Relaxed structures: amorphous Sb17As13Te70

A learned potential made each cell by melting and quenching, and DFT then relaxed it at 0 K.

A cell of the glass, with its volume free (13 As, 17 Sb and 70 Te atoms), relaxed in r2SCAN+rVV10:
100
Lattice="15.1506 0 0 0 15.1506 0 0 0 15.1506" pbc="T T T"
Sb 5.308 11.458 0.004
Te 3.207 9.246 0.111
Te 7.638 9.492 0.116
Te 4.002 14.249 0.323
Te 1.121 2.08 0.638
Sb 9.672 2.789 0.75
Te 12.671 2.796 0.678
Te 0.851 4.828 0.911
Te 6.596 2.481 1.144
As 13.376 5.263 1.218
Te 14.124 10.533 1.197
Te 1.509 13.701 1.3
Te 6.361 6.633 1.648
Te 10.018 0.201 2.137
Te 10.216 7.893 2.145
Te 9.668 10.7 2.363
Te 3.543 6.872 2.68
Sb 1.42 10.369 2.712
Te 5.45 12.177 2.725
Te 9.815 4.833 2.952
As 7.061 4.527 3.118
Sb 7.384 0.372 3.207
Sb 1.209 2.259 3.583
Te 13.841 0.964 3.685
Sb 12.63 8.243 3.711
Te 0.855 7.772 3.804
Te 13.23 5.413 3.88
Te 6.565 9.903 3.964
Te 11.894 11.449 3.988
Te 4.066 4.173 4.196
Te 2.593 15.113 4.494
Sb 10.768 2.052 4.611
Te 4.026 9.004 4.569
As 8.081 2.31 5.004
Te 0.722 12.056 4.973
Te 7.569 6.521 5.171
Te 7.904 13.505 5.539
Te 4.377 1.675 5.846
As 14.011 14.971 6.039
As 10.699 10.774 6.245
Sb 5.029 6.063 6.265
Te 11.428 8.2 6.292
Te 11.377 14.923 6.256
Te 1.039 3.538 6.605
Te 4.061 12.013 6.575
Te 11.611 3.943 6.711
Sb 14.724 10.227 6.786
Sb 7.139 0.641 6.877
Te 1.841 7.432 7.338
Te 8.698 4.108 7.544
Te 14.716 5.957 7.777
Te 12.596 11.802 7.787
Te 14.83 1.592 7.945
Sb 8.415 8.135 7.875
Te 5.783 3.888 8.012
Te 6.431 12.001 8.126
Te 2.3 13.228 8.326
As 11.848 1.975 8.616
Te 5.635 8.232 8.633
Te 9.195 1.144 9.181
Te 0.853 11.075 9.211
As 11.396 6.008 9.414
Te 13.818 8.295 9.411
Te 9.558 13.444 9.375
As 8.881 5.945 9.464
Te 5.266 14.996 9.603
Te 3.251 1.758 9.9
Te 2.531 7.825 10.04
Te 9.52 9.745 9.97
As 3.253 5.294 10.319
Sb 5.905 5.83 10.428
Te 5.439 10.778 10.459
Te 12.925 14.948 10.541
Te 12.117 3.792 10.636
As 0.005 7.014 11.267
As 11.545 7.689 11.322
Te 6.289 3.133 11.808
Te 4.691 13.279 11.782
As 8.91 3.511 11.913
Sb 10.907 13.603 11.909
Te 12.466 11.201 11.985
Te 8.972 7.888 12.067
Te 0.85 3.49 12.194
Te 1.139 14.522 12.282
Te 7.079 14.829 12.619
Sb 2.88 1.621 12.698
Te 2.899 5.431 12.918
Te 5.406 7.419 12.912
Sb 14.016 0.957 12.972
Te 2.041 10.54 13.126
Te 9.651 1.341 13.245
Te 12.934 6.294 13.155
Te 14.848 8.519 13.395
As 8.77 11.057 13.495
Te 9.041 5.272 13.992
Sb 6.138 4.975 14.31
Te 11.229 10.682 14.439
Sb 15.045 12.492 14.364
Te 7.879 13.253 14.777
Te 12.777 14.434 14.844

A cell of the glass, with its volume free (13 As, 17 Sb and 70 Te atoms), relaxed in r2SCAN+rVV10:
100
Lattice="15.0961 0 0 0 15.0961 0 0 0 15.0961" pbc="T T T"
Te 9.399 8.226 0.039
Te 4.844 8.931 0.195
Te 6.726 4.848 0.291
Te 11.409 4.952 0.433
Te 12.48 11.534 0.41
Te 3.169 5.507 0.512
Te 4.289 12.859 0.808
Te 0.851 9.348 0.906
As 9.469 13.908 1.276
Te 12.211 1.727 1.571
As 10.121 11.546 1.563
Te 5.919 1.379 1.792
Te 9.45 2.113 1.842
Te 13.324 8.513 1.986
Te 14.142 13.294 1.958
Sb 3.048 2.916 2.133
Te 6.298 11.418 2.159
Te 6.721 7.034 2.707
Te 14.402 6.007 2.858
As 12.009 14.537 2.928
As 8.585 8.856 3.021
Sb 9.494 4.864 3.066
Te 3.761 0.089 3.246
Te 7.784 13.481 3.277
Te 2.274 9.253 3.361
Te 0.468 2.908 3.624
Te 10.816 7.697 3.831
Sb 14.115 10.499 4.233
Te 3.266 5.543 4.302
Te 0.798 14.847 4.431
Te 7.016 4.402 4.571
Te 11.509 11.697 4.627
As 12.958 0.473 4.981
Te 2.981 11.534 4.995
Te 11.39 4.149 5.081
Sb 0.882 7.148 5.299
Te 7.204 1.647 5.44
Sb 4.418 1.577 5.649
Te 10.606 1.569 5.672
Te 8.32 9.188 5.703
As 1.956 3.43 5.817
Te 5.546 9.539 5.78
Te 0.584 12.447 6.049
Te 13.549 8.552 6.19
Sb 4.904 6.505 6.538
Te 6.639 13.442 6.527
Te 12.357 13.507 6.567
Sb 9.143 5.888 6.964
Te 0.068 4.941 7.089
Te 1.031 1.04 7.267
Te 4.026 14.395 7.281
Te 2.78 7.949 7.798
Sb 6.783 11.103 8.102
Te 4.185 4.031 8.181
Te 8.753 3.417 8.328
Te 10.81 10.356 8.316
Te 12.955 2.524 8.623
Te 11.518 6.442 8.641
Te 7.124 7.139 8.747
Te 14.941 9.817 8.928
As 8.884 15.06 9.203
Sb 1.985 5.484 9.253
Te 4.526 11.966 9.625
As 12.193 0.201 9.674
Te 6.414 0.691 9.838
Te 0.688 2.35 9.915
As 12.799 11.071 9.925
Te 14.487 14.077 9.926
Sb 10.865 4.058 10.159
Sb 9.795 8.479 10.311
Te 8.484 12.649 10.338
Sb 6.609 4.827 10.402
As 1.311 11.226 10.699
Te 3.304 1.417 10.976
As 6.069 13.499 11.171
Te 9.397 1.376 11.439
Te 2.959 9.205 11.367
Te 13.528 5.326 11.805
Te 7.411 9.772 11.757
Te 4.607 6.35 11.86
Te 11.956 9.514 11.902
As 11.946 1.047 11.993
Te 8.908 5.759 12.016
Te 0.786 7.494 12.078
Te 2.752 14.064 12.133
Sb 14.616 14.064 12.788
Te 14.937 11.242 12.864
Te 11.727 13.783 13.083
Sb 3.157 3.646 13.225
Te 5.972 2.901 13.347
Sb 6.81 7.505 13.53
Te 14.949 3.627 13.568
Te 4.057 10.964 13.581
Te 12.047 6.969 13.659
Te 7.893 14.08 14.164
Sb 9.168 3.704 14.276
Te 8.987 10.801 14.279
As 5.472 15.021 14.736
Sb 0.538 6.305 14.89
Te 2.08 1.555 14.96

A cell of the glass, with its volume free (13 As, 17 Sb and 70 Te atoms), relaxed in r2SCAN+rVV10:
100
Lattice="15.0878 0 0 0 15.0878 0 0 0 15.0878" pbc="T T T"
Te 13.874 2.073 0.063
As 7.059 2.809 0.254
Sb 7.174 6.549 0.295
Sb 6.296 13.978 0.273
Sb 14.535 6.826 0.635
Te 3.615 11.931 0.619
Te 11.116 3.769 0.95
Te 1.024 4.384 0.891
Sb 2.177 14.198 1.207
Te 4.474 0.808 1.472
Te 6.638 10.331 1.652
Te 10.241 14.798 2.214
Te 3.252 7.943 2.684
Te 0.141 10.605 2.658
Sb 8.778 8.843 2.808
Sb 8.685 2.908 2.854
Te 7.704 13.926 2.93
Te 7.322 5.369 3.074
Te 12.083 7.122 3.081
Te 10.895 10.662 3.083
Te 4.21 3.947 3.402
Te 1.48 3.347 3.46
Sb 12.665 4.323 3.453
As 0.751 8.253 3.608
Sb 4.243 10.496 3.885
As 13.092 13.472 4
Te 2.031 14.278 4.076
Te 13.693 1 4.337
Te 7.174 1.286 4.705
As 10.918 14.273 4.785
Te 4.218 6.344 4.902
Sb 1.351 11.712 4.983
Te 10.459 3.736 5.105
As 13.179 7.891 5.306
Te 7.475 8.923 5.29
Te 9.777 11.962 5.361
Te 5.775 12.592 5.47
Te 9.308 6.922 5.994
As 1.231 8.665 6.037
As 1.505 6.178 6.136
Te 13.781 12.237 6.204
Sb 4.261 14.97 6.168
Te 13.8 5.513 6.359
Te 3.825 9.18 6.414
Te 2.526 2.59 6.725
Te 7.28 3.489 6.724
Sb 14.484 0.281 6.972
Te 11.223 8.562 7.067
Te 9.541 1.944 7.689
Te 2.499 13.336 7.69
As 6.639 11.623 7.804
Te 8.447 13.573 7.76
Te 4.646 4.821 7.902
Te 0.036 2.946 7.966
Te 12.025 0.044 8.327
Te 2.256 6.287 8.621
Te 11.864 4.075 8.656
Te 5.586 0.346 8.826
Te 14.198 9.241 8.869
Te 6.157 7.123 8.968
Sb 10.711 12.29 9.075
Te 8.513 5.697 9.431
Sb 2.811 0.748 9.479
As 5.012 12.647 9.456
Te 1.023 11.097 9.896
Te 10.306 7.721 10.2
Te 4.199 9.921 10.174
Te 8.721 10.244 10.184
Te 13.529 5.733 10.253
Te 8.681 1.557 10.361
Te 14.506 13.308 10.453
Te 12.37 10.009 10.858
Te 2.937 3.367 11.081
Te 10.914 2.717 11.448
Te 7.02 12.459 11.358
As 0.599 2.17 11.453
Te 10.584 13.543 11.686
As 12.372 0.321 11.783
Te 6.44 4.155 11.924
Te 3.017 14.145 11.856
Sb 4.811 6.542 12.05
Te 13.977 4.012 12.401
Te 5.444 0.211 12.63
Te 7.055 8.194 12.594
Sb 5.326 10.501 12.666
Sb 14.819 9.938 12.871
Te 0.926 6.84 13.252
Te 15.018 12.848 13.427
Te 10.47 9.708 13.463
Te 1.075 1.1 13.85
Sb 4.572 2.728 13.893
As 8.212 4.465 13.941
As 11.984 0.414 14.243
Te 8.291 0.749 14.294
Te 2.125 9.213 14.348
Te 11.975 6.049 14.657
Te 8.539 11.344 14.713
Te 4.465 5.952 14.874
Te 12.88 9.583 14.993
Te 12.78 13.138 15.049

A cell of the glass, with its volume free (13 As, 17 Sb and 70 Te atoms), relaxed in r2SCAN+rVV10:
100
Lattice="15.1561 0 0 0 15.1561 0 0 0 15.1561" pbc="T T T"
Te 7.237 11.121 0.072
Te 13.126 3.151 0.158
Te 0.38 6.858 0.198
Te 1.329 14.683 0.247
Te 10.864 7.19 0.434
Te 4.684 5.506 0.492
Sb 8.716 5.402 0.556
Te 0.207 12.12 0.748
Te 6.629 7.411 0.796
Te 6.781 1.381 0.932
As 5.479 14.225 1.005
Te 10.662 2.61 1.629
Te 14.132 8.756 1.617
Te 10.896 12.118 1.636
Te 14.583 3.944 2.346
Te 2.894 11.358 2.409
Te 13.079 14.98 2.367
Te 9.387 9.908 2.778
Sb 11.966 6.409 3.04
Te 2.292 7.169 3.009
As 14.127 12.662 3.052
Te 3.972 14.645 3.114
Te 8.323 1.35 3.296
Sb 0.876 1.603 3.33
Te 9.351 5.145 3.53
Te 2.946 3.603 3.693
Sb 0.819 9.423 3.759
Te 6.754 12.929 4.03
Sb 5.706 5.851 4.083
Sb 5.14 1.822 4.253
Sb 12.453 2.322 4.312
Te 5.012 10.714 4.26
Te 10.703 13.098 4.318
Te 11.755 8.853 4.506
Te 8.034 7.445 4.577
Te 0.951 13.265 4.701
As 3.954 7.734 4.962
As 8.773 11.353 4.954
Te 12.035 4.873 5.848
Te 10.358 0.977 5.915
Te 14.972 2.066 5.917
Te 14.776 5.366 6.11
Te 14.198 8.154 6.053
Sb 6.875 15.021 6.445
Te 6.069 4.349 6.465
Te 14.059 14.107 6.468
Te 4.142 0.552 6.676
Te 12.453 11.835 6.75
Sb 3.326 3.93 7.02
Te 2.149 10.172 6.957
Te 2.772 6.728 7.082
Te 6.522 9.116 7.124
As 3.947 12.018 7.282
As 9.691 2.971 7.498
Sb 9.34 8.705 7.522
Te 7.751 12.884 8.075
Te 7.62 1.917 8.836
As 5.851 11.07 8.752
Te 8.922 6.395 9.102
Te 13.524 10.703 9.157
Te 11.667 5.988 9.257
Sb 5.499 6.619 9.413
Te 2.629 13.199 9.36
Te 11.264 14.974 9.44
Te 11.439 2.621 9.466
Te 9.882 10.65 9.486
Te 0.583 1.366 9.691
Te 3.906 4.307 9.844
Sb 1.308 10.25 9.82
Te 0.109 7.529 10.158
Te 14.327 3.605 10.593
Te 4.02 8.787 10.631
Sb 8.633 14.998 10.555
As 4.777 13.075 10.896
As 13.596 12.66 10.96
Te 7.64 10.145 11.28
Te 5.23 0.429 11.385
Sb 2.367 6.507 11.814
Te 12.13 5.94 11.993
As 11.292 12.574 11.994
Sb 2.57 2.132 12.176
Sb 6.323 6.928 12.236
Te 13.504 8.527 12.175
Te 0.643 0.086 12.306
Te 8.598 5.093 12.448
Te 15.1 11.13 12.494
Te 9.501 1.625 12.736
Te 6.72 3.088 12.879
Te 0.601 4.266 12.923
Te 9.39 8.741 12.919
As 4.687 5.012 13.082
Te 3.786 11.899 13.078
As 5.616 10.06 13.508
Te 7.793 13.249 13.541
Te 11.339 10.571 13.777
Te 2.147 8.455 13.919
Te 12.213 14.136 13.872
As 3.816 14.797 14.346
Te 3.277 2.181 14.98
Sb 9.57 14.95 14.964

A cell of the glass, with its volume free (13 As, 17 Sb and 70 Te atoms), relaxed in r2SCAN+rVV10:
100
Lattice="15.173 0 0 0 15.173 0 0 0 15.173" pbc="T T T"
Sb 11.713 4.645 0.03
Sb 14.516 1.005 0.074
Sb 9.171 0.906 0.302
Te 4.155 12.583 0.434
Te 7.986 7.48 0.719
As 6.653 13.306 0.747
Te 0.285 9.732 1.023
As 7.407 10.937 1.036
Te 3.608 0.878 1.095
Te 10 11.484 1.141
Te 11.624 2.099 1.238
Te 13.521 12.911 1.329
Te 2.821 8.676 1.547
Te 7.821 2.981 1.812
Sb 10.884 8.375 1.877
Te 0.157 5.8 2.496
Te 4.647 5.333 2.6
Te 10.777 5.552 2.672
Sb 0.732 3.064 3.027
Te 5.639 1.735 3.148
Te 1.142 14.831 3.102
Te 8.91 14.601 3.523
Te 6.882 10.993 3.632
Te 6.923 6.61 3.685
Sb 1.085 11.988 3.671
Te 12.252 13.676 3.659
Te 13.235 8.861 3.79
As 9.87 12.145 3.776
Sb 6.143 13.993 3.932
Sb 13.157 5.824 4.318
Te 9.435 8.909 4.337
Te 13.488 2.753 4.538
Te 3.137 0.451 4.874
Te 2.337 9.234 5.124
Te 2.415 3.482 5.308
Te 3.339 11.888 5.282
Te 9.851 1.636 5.516
Te 1.188 6.158 5.723
Te 14.253 11.684 5.749
As 11.581 8.263 5.775
Te 7.969 5.263 6.014
Te 5.679 8.405 6.5
Te 10.504 4.193 6.625
Sb 7.218 1.923 6.802
Te 6.217 14.411 6.762
Te 10.111 12.466 6.903
Te 14.992 15.071 6.876
Sb 14.917 2.804 7.076
Te 0.445 9.591 7.094
As 8.22 8.793 7.283
As 12.443 15.099 7.583
Te 4.968 5.564 7.717
Te 11.574 10.157 7.66
Te 7.615 11.321 7.758
Te 2.339 6.296 8.318
Te 4.566 10.197 8.299
Te 12.424 2.411 8.526
Te 4.54 2.872 8.643
Sb 2.604 0.004 9.041
Te 14.21 5.893 8.952
Te 11.846 7.308 9.16
Te 8.359 1.702 9.373
Te 1.747 12.484 9.428
Te 8.457 8.204 9.88
Te 12.368 13.65 9.853
Te 0.633 1.761 10.233
As 9.014 5.582 10.168
Te 13.891 10.237 10.593
As 6.227 2.574 10.683
Sb 4.896 8.715 10.713
Te 4.256 0.018 11.321
Te 6.709 5.143 11.35
Te 2.148 9.026 11.331
Sb 14.636 14.398 11.536
Te 3.281 4.835 11.637
As 9.711 10.957 11.621
Te 14.578 5.064 11.655
Te 5.739 11.267 11.723
Te 9.69 13.68 11.939
Te 12.047 3.824 12.041
Sb 12.838 8.09 12.1
Sb 2.338 11.729 12.083
As 10.388 5.925 12.266
Sb 2.432 2.118 12.604
Te 14.705 11.61 12.845
Te 9.159 2.257 12.984
As 12.934 0.589 13.134
Te 7.637 8.061 13.18
As 7.823 10.678 13.214
Te 7.149 13.959 13.363
Te 11.184 9.944 13.531
As 9.176 4.695 14.095
Te 3.214 6.083 14.085
Te 1.613 14.806 14.125
Te 5.049 2.194 14.282
Te 11.679 13.758 14.296
Te 0.387 3.515 14.419
Te 14.052 7.768 14.804
Te 4.314 9.926 14.75
Sb 5.688 4.965 15.145
